Relaxed structures from a DFT study of an adatom of H on free-standing monolayer 1T-SnSe2

They can include metastable forms and reference structures, such as a clean host or a free molecule. Learned potentials proposed many of the starting structures, and made any amorphous part.

A slab (HSe72Sn36, net moment 1 μB), relaxed in HSE06:
109
Lattice="22.9362 0 0 -11.4681 19.8634 0 0 0 19" pbc="T T F"
Se 9.557 14.188 7.313
Se 7.636 11.005 7.442
Se 11.477 11.005 7.444
Se 5.725 1.101 7.52
Se 9.556 1.091 7.509
Se 13.387 1.101 7.521
Se 3.826 4.421 7.51
Se 7.635 4.408 7.493
Se 11.478 4.409 7.494
Se 15.286 4.421 7.512
Se -1.912 7.722 7.531
Se 1.904 7.728 7.514
Se 5.724 7.706 7.484
Se 9.557 7.701 7.465
Se 13.389 7.706 7.485
Se 17.208 7.728 7.516
Se 3.808 11.047 7.492
Se 15.304 11.047 7.494
Se -3.827 11.052 7.515
Se 0.003 11.052 7.514
Se -5.735 14.35 7.513
Se -1.912 14.357 7.52
Se 1.911 14.35 7.511
Se 5.732 14.361 7.481
Se 13.381 14.36 7.482
Se -7.674 17.677 7.531
Se -3.822 17.665 7.521
Se -0.002 17.665 7.521
Se 3.85 17.678 7.53
Se 1.892 1.101 7.561
Se 17.22 1.101 7.562
Se -0.021 4.421 7.559
Se 19.133 4.421 7.56
Se 7.654 17.758 7.573
Se 11.458 17.757 7.572
Se 21.024 1.105 7.66
Sn 9.556 16.302 8.773
Sn 7.644 6.614 9.045
Sn 11.468 6.614 9.046
Sn 5.724 9.915 9.042
Sn 9.556 9.906 9.008
Sn 13.388 9.915 9.044
Sn 7.612 13.186 8.995
Sn 11.501 13.186 8.997
Sn 3.834 0.012 9.104
Sn 7.647 0.003 9.08
Sn 11.465 0.003 9.08
Sn 15.278 0.012 9.104
Sn 1.93 3.344 9.1
Sn 5.739 3.315 9.072
Sn 9.556 3.309 9.062
Sn 13.373 3.315 9.074
Sn 17.182 3.344 9.102
Sn -3.827 6.644 9.098
Sn 0.003 6.644 9.097
Sn 3.825 6.629 9.067
Sn 15.288 6.629 9.069
Sn -5.733 9.941 9.072
Sn -1.912 9.946 9.084
Sn 1.91 9.941 9.07
Sn -7.64 13.243 9.06
Sn 3.816 13.243 9.058
Sn -3.822 13.251 9.082
Sn -0.001 13.251 9.081
Sn -9.556 16.553 9.085
Sn -5.737 16.558 9.088
Sn -1.912 16.558 9.085
Sn 1.913 16.558 9.087
Sn 5.732 16.553 9.084
Sn 0.041 0.067 9.191
Sn 19.071 0.067 9.192
Sn -1.912 3.358 9.163
Se 9.556 12.142 10.541
Se 7.699 15.425 10.544
Se 11.413 15.424 10.544
Se 7.641 2.207 10.635
Se 11.471 2.207 10.636
Se 5.74 5.528 10.624
Se 9.556 5.531 10.613
Se 13.372 5.527 10.626
Se 0.012 8.845 10.65
Se 3.822 8.833 10.628
Se 7.661 8.827 10.595
Se 11.451 8.827 10.596
Se 15.291 8.833 10.63
Se -5.744 12.148 10.636
Se 1.92 12.148 10.634
Se 5.748 12.146 10.603
Se 13.365 12.146 10.605
Se -1.912 12.157 10.647
Se -7.674 15.436 10.643
Se -3.821 15.449 10.649
Se -0.002 15.449 10.648
Se 3.851 15.435 10.642
Se -1.912 18.764 10.645
Se 3.84 2.216 10.657
Se 15.272 2.215 10.659
Se 0.019 2.266 10.726
Se 19.094 2.265 10.727
Se -1.912 5.565 10.687
Se 1.925 5.551 10.655
Se 17.187 5.551 10.657
Se -3.835 8.845 10.651
Se -9.548 18.756 10.684
Se -5.734 18.772 10.656
Se 1.91 18.772 10.656
Se 5.725 18.756 10.685
Se 9.556 18.879 10.895
H 21.023 0.256 11.687

A slab (HSe72Sn36, charge -1), relaxed in HSE06:
109
Lattice="22.9362 0 0 -11.4681 19.8634 0 0 0 19" pbc="T T F"
Se 1.934 1.11 7.587
Se 5.743 1.1 7.592
Se 9.556 1.097 7.594
Se 13.37 1.1 7.586
Se 17.183 1.108 7.582
Se 21.027 1.094 7.639
Se -0.01 4.425 7.566
Se 3.845 4.43 7.569
Se 7.646 4.419 7.587
Se 11.467 4.42 7.585
Se 15.269 4.431 7.565
Se 19.127 4.426 7.563
Se -1.91 7.724 7.567
Se 1.915 7.728 7.569
Se 5.738 7.729 7.584
Se 9.557 7.73 7.592
Se 13.376 7.73 7.584
Se 17.199 7.729 7.569
Se -3.823 11.039 7.581
Se 0.001 11.038 7.58
Se 3.81 11.04 7.582
Se 7.65 11.042 7.602
Se 11.465 11.042 7.603
Se 15.304 11.041 7.585
Se -5.726 14.331 7.591
Se -1.912 14.346 7.589
Se 1.904 14.33 7.587
Se 5.726 14.337 7.595
Se 9.557 14.274 7.577
Se 13.389 14.337 7.597
Se -7.644 17.65 7.616
Se 3.823 17.648 7.61
Se -3.812 17.655 7.599
Se -0.013 17.654 7.596
Se 7.515 17.748 7.588
Se 11.6 17.749 7.589
Sn -1.911 3.323 9.139
Sn 1.93 3.323 9.124
Sn 5.74 3.311 9.146
Sn 13.375 3.311 9.142
Sn 17.185 3.322 9.118
Sn -3.825 6.622 9.123
Sn 0.003 6.622 9.125
Sn 3.826 6.626 9.135
Sn 15.289 6.625 9.134
Sn -5.735 9.934 9.139
Sn -1.911 9.93 9.135
Sn 1.913 9.934 9.138
Sn -3.824 13.243 9.149
Sn 0.001 13.243 9.146
Sn 9.557 16.462 9.092
Sn 0.056 0.014 9.162
Sn 19.058 0.013 9.159
Sn 9.557 3.311 9.152
Sn 7.648 6.627 9.152
Sn 11.466 6.626 9.151
Sn 5.729 9.931 9.153
Sn 9.557 9.94 9.165
Sn 13.386 9.931 9.154
Sn -7.644 13.246 9.155
Sn 3.822 13.245 9.152
Sn 7.626 13.239 9.178
Sn 11.488 13.24 9.179
Sn 5.737 16.543 9.183
Sn 13.377 16.544 9.186
Sn -5.732 16.551 9.166
Sn -1.911 16.551 9.157
Sn 1.91 16.551 9.159
Sn -7.63 19.86 9.166
Sn -3.82 19.86 9.161
Sn -0.002 19.86 9.157
Sn 3.808 19.86 9.159
Se 0.013 2.243 10.71
Se 3.845 2.218 10.709
Se 7.646 2.212 10.713
Se 11.47 2.211 10.71
Se 15.269 2.217 10.703
Se 19.1 2.243 10.708
Se -1.911 5.53 10.694
Se 1.917 5.523 10.69
Se 5.734 5.521 10.704
Se 9.558 5.521 10.711
Se 13.381 5.52 10.702
Se 17.197 5.522 10.687
Se -3.826 8.82 10.695
Se 0.004 8.82 10.695
Se 3.807 8.811 10.706
Se 7.651 8.816 10.719
Se 11.464 8.815 10.719
Se 15.307 8.809 10.707
Se -5.727 12.132 10.711
Se -1.91 12.136 10.705
Se 1.905 12.132 10.709
Se 5.719 12.112 10.72
Se 9.557 12.133 10.728
Se 13.394 12.112 10.722
Se -7.63 15.444 10.729
Se -3.808 15.444 10.719
Se -0.012 15.444 10.716
Se 3.807 15.444 10.725
Se -9.525 18.781 10.745
Se -5.717 18.782 10.733
Se -1.91 18.761 10.722
Se 1.897 18.781 10.728
Se 5.702 18.78 10.741
Se 7.512 15.358 10.775
Se 11.601 15.358 10.776
Se 9.557 18.94 10.913
H 21.019 0.478 11.437

A slab (HSe72Sn36, charge +1), relaxed in rev-vdW-DF2:
109
Lattice="23.0873 0 0 -11.5437 19.9942 0 0 0 19" pbc="T T F"
Se 9.62 14.257 7.265
Se 7.673 11.058 7.44
Se 11.567 11.059 7.441
Se 5.765 1.111 7.509
Se 9.62 1.109 7.5
Se 13.474 1.112 7.508
Se 3.842 4.441 7.513
Se 7.694 4.435 7.497
Se 11.546 4.435 7.497
Se 15.398 4.442 7.514
Se 9.62 7.749 7.472
Se -1.924 7.775 7.533
Se 1.918 7.775 7.517
Se 5.763 7.759 7.491
Se 13.477 7.76 7.492
Se 17.321 7.775 7.519
Se -3.846 11.112 7.512
Se -0.002 11.112 7.511
Se 3.844 11.108 7.493
Se 15.396 11.108 7.495
Se -1.924 14.446 7.508
Se -5.771 14.45 7.501
Se 1.923 14.45 7.5
Se 5.767 14.454 7.461
Se 13.473 14.454 7.463
Se -7.706 17.788 7.509
Se -3.852 17.776 7.505
Se 0.004 17.776 7.504
Se 3.859 17.788 7.508
Se 7.722 17.871 7.547
Se 11.518 17.871 7.548
Se 1.899 1.11 7.557
Se 17.34 1.11 7.557
Se -0.015 4.436 7.564
Se 19.255 4.437 7.564
Se 21.164 1.105 7.667
Sn 9.62 16.392 8.723
Sn 9.62 9.968 9.046
Sn 7.662 13.268 9.01
Sn 11.578 13.268 9.011
Sn 3.863 0.011 9.124
Sn 7.7 0.001 9.104
Sn 11.54 0.001 9.104
Sn 15.377 0.011 9.123
Sn 5.779 3.336 9.109
Sn 9.62 3.329 9.1
Sn 13.46 3.336 9.109
Sn 1.945 3.364 9.138
Sn 17.295 3.364 9.138
Sn -3.851 6.684 9.139
Sn 0.003 6.684 9.138
Sn 3.85 6.671 9.111
Sn 7.695 6.656 9.092
Sn 11.544 6.656 9.092
Sn 15.389 6.671 9.112
Sn -5.768 10.003 9.111
Sn -1.924 10.008 9.121
Sn 1.921 10.003 9.109
Sn 5.762 9.978 9.085
Sn 13.478 9.978 9.086
Sn -7.685 13.327 9.088
Sn -3.845 13.334 9.111
Sn -0.003 13.334 9.109
Sn 3.838 13.327 9.086
Sn -9.607 16.66 9.093
Sn -5.768 16.664 9.108
Sn -1.924 16.665 9.107
Sn 1.92 16.664 9.107
Sn 5.76 16.66 9.092
Sn 0.039 0.06 9.236
Sn 19.201 0.06 9.235
Sn -1.924 3.375 9.209
Se 9.619 12.234 10.602
Se 7.793 15.569 10.563
Se 11.446 15.569 10.564
Se 3.857 2.228 10.726
Se 7.697 2.22 10.706
Se 11.542 2.22 10.706
Se 15.382 2.228 10.725
Se 1.937 5.578 10.734
Se 5.777 5.559 10.706
Se 9.62 5.556 10.695
Se 13.463 5.559 10.706
Se 17.303 5.578 10.735
Se -3.851 8.906 10.727
Se 0.004 8.906 10.726
Se 3.856 8.9 10.707
Se 7.705 8.895 10.675
Se 11.534 8.895 10.676
Se 15.384 8.9 10.708
Se -5.78 12.228 10.706
Se -1.924 12.23 10.716
Se 1.932 12.228 10.705
Se 5.789 12.232 10.671
Se 13.45 12.232 10.673
Se -7.716 15.544 10.7
Se 3.868 15.543 10.698
Se -3.852 15.554 10.711
Se 0.005 15.554 10.71
Se -9.603 18.863 10.743
Se -5.772 18.879 10.714
Se -1.924 18.883 10.707
Se 1.924 18.879 10.712
Se 5.755 18.862 10.742
Se 0.038 2.279 10.801
Se 19.202 2.279 10.801
Se -1.924 5.595 10.768
Se 9.62 18.981 10.988
H 21.163 0.273 11.735

A slab (HSe72Sn36, net moment 1 μB), relaxed in rev-vdW-DF2:
109
Lattice="23.0873 0 0 -11.5437 19.9942 0 0 0 19" pbc="T T F"
Se 9.62 14.273 7.307
Se 5.767 1.109 7.535
Se 9.62 1.099 7.527
Se 13.473 1.109 7.535
Se 7.686 4.439 7.519
Se 11.554 4.439 7.519
Se 3.853 4.45 7.536
Se 15.387 4.45 7.536
Se 9.62 7.748 7.494
Se 1.917 7.775 7.547
Se 5.762 7.754 7.515
Se 13.478 7.754 7.515
Se 17.323 7.775 7.547
Se -3.852 11.118 7.543
Se 0.004 11.118 7.543
Se 3.833 11.114 7.519
Se 7.684 11.07 7.462
Se 11.555 11.07 7.462
Se 15.407 11.114 7.519
Se -5.768 14.438 7.529
Se -1.924 14.444 7.54
Se 1.921 14.438 7.529
Se 5.765 14.451 7.488
Se 13.475 14.45 7.488
Se -7.715 17.793 7.534
Se -3.843 17.78 7.534
Se -0.004 17.78 7.534
Se 3.868 17.793 7.535
Se 1.903 1.104 7.576
Se 17.337 1.104 7.578
Se -0.025 4.446 7.588
Se 19.264 4.446 7.588
Se -1.924 7.766 7.563
Se 7.696 17.88 7.562
Se 11.544 17.88 7.56
Se 21.163 1.105 7.684
Sn 9.62 16.42 8.772
Sn 7.665 13.276 9.037
Sn 11.575 13.276 9.037
Sn 3.862 0.01 9.149
Sn 7.699 0.001 9.132
Sn 11.54 0.001 9.132
Sn 5.778 3.335 9.133
Sn 9.62 3.33 9.125
Sn 13.461 3.335 9.133
Sn 3.851 6.67 9.137
Sn 7.696 6.657 9.113
Sn 11.544 6.657 9.113
Sn 15.389 6.67 9.137
Sn -5.77 10.003 9.139
Sn 1.922 10.003 9.139
Sn 5.763 9.981 9.109
Sn 9.62 9.972 9.068
Sn 13.476 9.981 9.109
Sn -7.687 13.328 9.114
Sn -3.846 13.334 9.142
Sn -0.002 13.334 9.142
Sn 3.84 13.328 9.114
Sn -9.612 16.659 9.119
Sn -5.771 16.664 9.136
Sn -1.924 16.665 9.138
Sn 1.924 16.664 9.137
Sn 5.764 16.659 9.121
Sn 15.377 0.01 9.15
Sn 0.042 0.054 9.244
Sn 19.198 0.054 9.247
Sn -1.924 3.373 9.232
Sn 1.944 3.361 9.159
Sn 17.296 3.361 9.16
Sn -3.851 6.683 9.168
Sn 0.003 6.683 9.168
Sn -1.924 10.007 9.153
Se 9.62 12.233 10.627
Se 7.769 15.55 10.604
Se 11.471 15.551 10.604
Se 7.69 2.216 10.732
Se 11.549 2.216 10.732
Se 5.779 5.56 10.729
Se 9.62 5.567 10.718
Se 13.461 5.56 10.729
Se 3.848 8.891 10.735
Se 7.714 8.888 10.698
Se 11.525 8.888 10.698
Se 15.392 8.891 10.735
Se -5.782 12.229 10.734
Se -1.924 12.238 10.749
Se 1.934 12.229 10.735
Se 5.793 12.239 10.697
Se 13.447 12.239 10.697
Se -7.726 15.538 10.728
Se -3.845 15.55 10.741
Se -0.002 15.55 10.741
Se 3.878 15.538 10.728
Se -5.772 18.892 10.742
Se -1.924 18.885 10.736
Se 1.924 18.892 10.743
Se 3.867 2.222 10.75
Se 15.372 2.222 10.751
Se 0.024 2.267 10.823
Se 19.216 2.268 10.824
Se -1.924 5.595 10.795
Se 1.938 5.581 10.76
Se 17.301 5.581 10.76
Se -3.861 8.9 10.758
Se 0.013 8.9 10.758
Se -9.605 18.869 10.765
Se 5.756 18.869 10.767
Se 9.62 18.97 10.995
H 21.166 0.291 11.693

A slab (HSe72Sn36, charge -1), relaxed in rev-vdW-DF2:
109
Lattice="23.0873 0 0 -11.5437 19.9942 0 0 0 19" pbc="T T F"
Se 9.62 14.302 7.376
Se 7.679 4.448 7.548
Se 11.561 4.448 7.548
Se 5.763 7.756 7.547
Se 9.62 7.756 7.529
Se 13.477 7.756 7.547
Se 3.823 11.122 7.549
Se 7.699 11.087 7.5
Se 11.541 11.087 7.501
Se 15.417 11.122 7.549
Se 5.763 14.449 7.523
Se 13.477 14.45 7.523
Se 1.909 1.098 7.594
Se 5.769 1.111 7.561
Se 9.62 1.093 7.555
Se 13.471 1.111 7.561
Se 17.331 1.098 7.593
Se -0.035 4.455 7.605
Se 3.867 4.461 7.559
Se 15.373 4.461 7.559
Se 19.274 4.455 7.605
Se -1.924 7.759 7.586
Se 1.918 7.777 7.573
Se 17.322 7.777 7.574
Se -3.858 11.123 7.571
Se 0.011 11.123 7.571
Se -5.767 14.426 7.557
Se -1.924 14.445 7.569
Se 1.919 14.426 7.557
Se -7.724 17.794 7.564
Se -3.832 17.784 7.562
Se -0.015 17.784 7.562
Se 3.876 17.794 7.563
Se 7.654 17.886 7.573
Se 11.586 17.887 7.574
Se 21.164 1.106 7.697
Sn 9.62 16.468 8.855
Sn 7.696 6.663 9.145
Sn 11.543 6.663 9.145
Sn 5.765 9.989 9.143
Sn 9.62 9.983 9.106
Sn 13.475 9.989 9.143
Sn -7.689 13.332 9.146
Sn 3.842 13.332 9.146
Sn 7.669 13.293 9.082
Sn 11.57 13.293 9.082
Sn 3.863 0.01 9.176
Sn 7.699 0.002 9.16
Sn 11.541 0.002 9.16
Sn 15.377 0.009 9.175
Sn 5.777 3.337 9.158
Sn 9.62 3.333 9.154
Sn 13.463 3.337 9.158
Sn -1.924 3.369 9.248
Sn 1.943 3.357 9.177
Sn 17.297 3.357 9.177
Sn -3.851 6.681 9.19
Sn 0.004 6.681 9.19
Sn 3.851 6.672 9.164
Sn 15.389 6.672 9.164
Sn -5.771 10.006 9.168
Sn -1.924 10.006 9.179
Sn 1.924 10.005 9.168
Sn -3.847 13.336 9.171
Sn 0 13.336 9.171
Sn -9.614 16.66 9.155
Sn -5.773 16.666 9.166
Sn -1.924 16.666 9.167
Sn 1.925 16.666 9.165
Sn 5.766 16.659 9.155
Sn 0.046 0.043 9.251
Sn 19.193 0.043 9.25
Se 9.62 5.578 10.749
Se 7.723 8.885 10.734
Se 11.516 8.885 10.733
Se 5.793 12.246 10.732
Se 9.62 12.234 10.672
Se 13.447 12.246 10.732
Se 7.723 15.533 10.667
Se 11.517 15.532 10.667
Se 3.878 2.22 10.775
Se 7.683 2.216 10.76
Se 11.557 2.216 10.759
Se 15.362 2.219 10.775
Se 0.007 2.259 10.84
Se 19.233 2.259 10.84
Se -1.924 5.593 10.814
Se 1.938 5.583 10.781
Se 5.779 5.561 10.756
Se 13.461 5.561 10.756
Se 17.301 5.583 10.781
Se -3.869 8.894 10.784
Se 0.022 8.894 10.784
Se 3.836 8.884 10.766
Se 15.404 8.884 10.766
Se -5.78 12.229 10.765
Se -1.924 12.245 10.777
Se 1.933 12.229 10.764
Se -7.73 15.537 10.762
Se -3.835 15.548 10.77
Se -0.013 15.548 10.77
Se 3.882 15.537 10.761
Se -9.6 18.878 10.792
Se -5.768 18.909 10.773
Se -1.924 18.887 10.764
Se 1.921 18.909 10.772
Se 5.753 18.878 10.791
Se 9.619 18.955 10.995
H 21.163 0.318 11.624
